Crystal record: Sr4N2FCl (R-3m)

This crystal was built from Ba4N2FBr (R-3m; itself a constructed crystal) by replacing Ba by Sr, then replacing Br by Cl.

How was it computed?
We optimised the atoms and lattice with plane-wave HSE06 in VASP, keeping the symmetry. We then ran TASK (VASP) on the result. For comparison we relaxed it with r2SCAN (VASP) and the machine-learned potential PET-MAD-S 1.6.

Computing times, on virtual CPUs of a shared Intel Xeon server
Method | k-points | One run
HSE06 (VASP) | 4×4×4 | 11 min on 16 CPUs
r2SCAN (VASP) | 8×8×8 | 4 min on 8 CPUs
TASK (VASP) | 8×8×8 | 5.2 min on 4 CPUs
PET-MAD-S 1.6 | n/a | under 1 s on 1 CPU
One run is the wall time to compute the 8-atom cell from scratch, at fixed geometry with those k-points, plus any analysis of its bands, orbitals and charges, which differs between methods. Semilocal runs correct the energies, forces and stresses of HSE06 (VASP) for a coarse k-mesh, and a single run's time leaves them out.

TASK is a meta-GGA for band gaps, whose exchange depends strongly on the kinetic energy density, with LDA correlation. The HSE06 k-mesh is coarse, which can put its gap about 0.05 eV off.

What does the calculation predict?
Property | Method and value
Band gap (eV) | HSE06 gives 2.74, r2SCAN gives 2.11, TASK gives 3.16
Formation energy (eV/atom) | HSE06 gives −1.694, r2SCAN gives −1.895, PET-MAD-S 1.6 gives −1.903
Volume per atom (Å³) | HSE06 gives 21.04, r2SCAN gives 20.94, PET-MAD-S 1.6 gives 21.07
Bulk modulus (GPa) | PET-MAD-S 1.6 gives 51
Harmonic-mean electron mass (m_e) | r2SCAN gives 0.393

In HSE06 the gap is indirect; the valence edge is mainly N p.

What is known of its stability?
At 0 K, PET-MAD-S 1.6 finds no imaginary vibration in a supercell of 32 atoms.

Where are the atoms?
The crystal is trigonal (R-3m). Its primitive cell in extended XYZ format, in Å:
8
Lattice="-1.9157 3.318 0 -3.8313 0 0 1.9157 1.106 13.2381" pbc="T T T"
N -1.916 3.318 9.679
N -1.916 1.106 3.559
F 0 2.212 6.619
Cl 0 0 0
Sr -1.916 3.318 4.91
Sr -1.916 1.106 8.328
Sr -3.831 2.212 2.211
Sr 0 2.212 11.027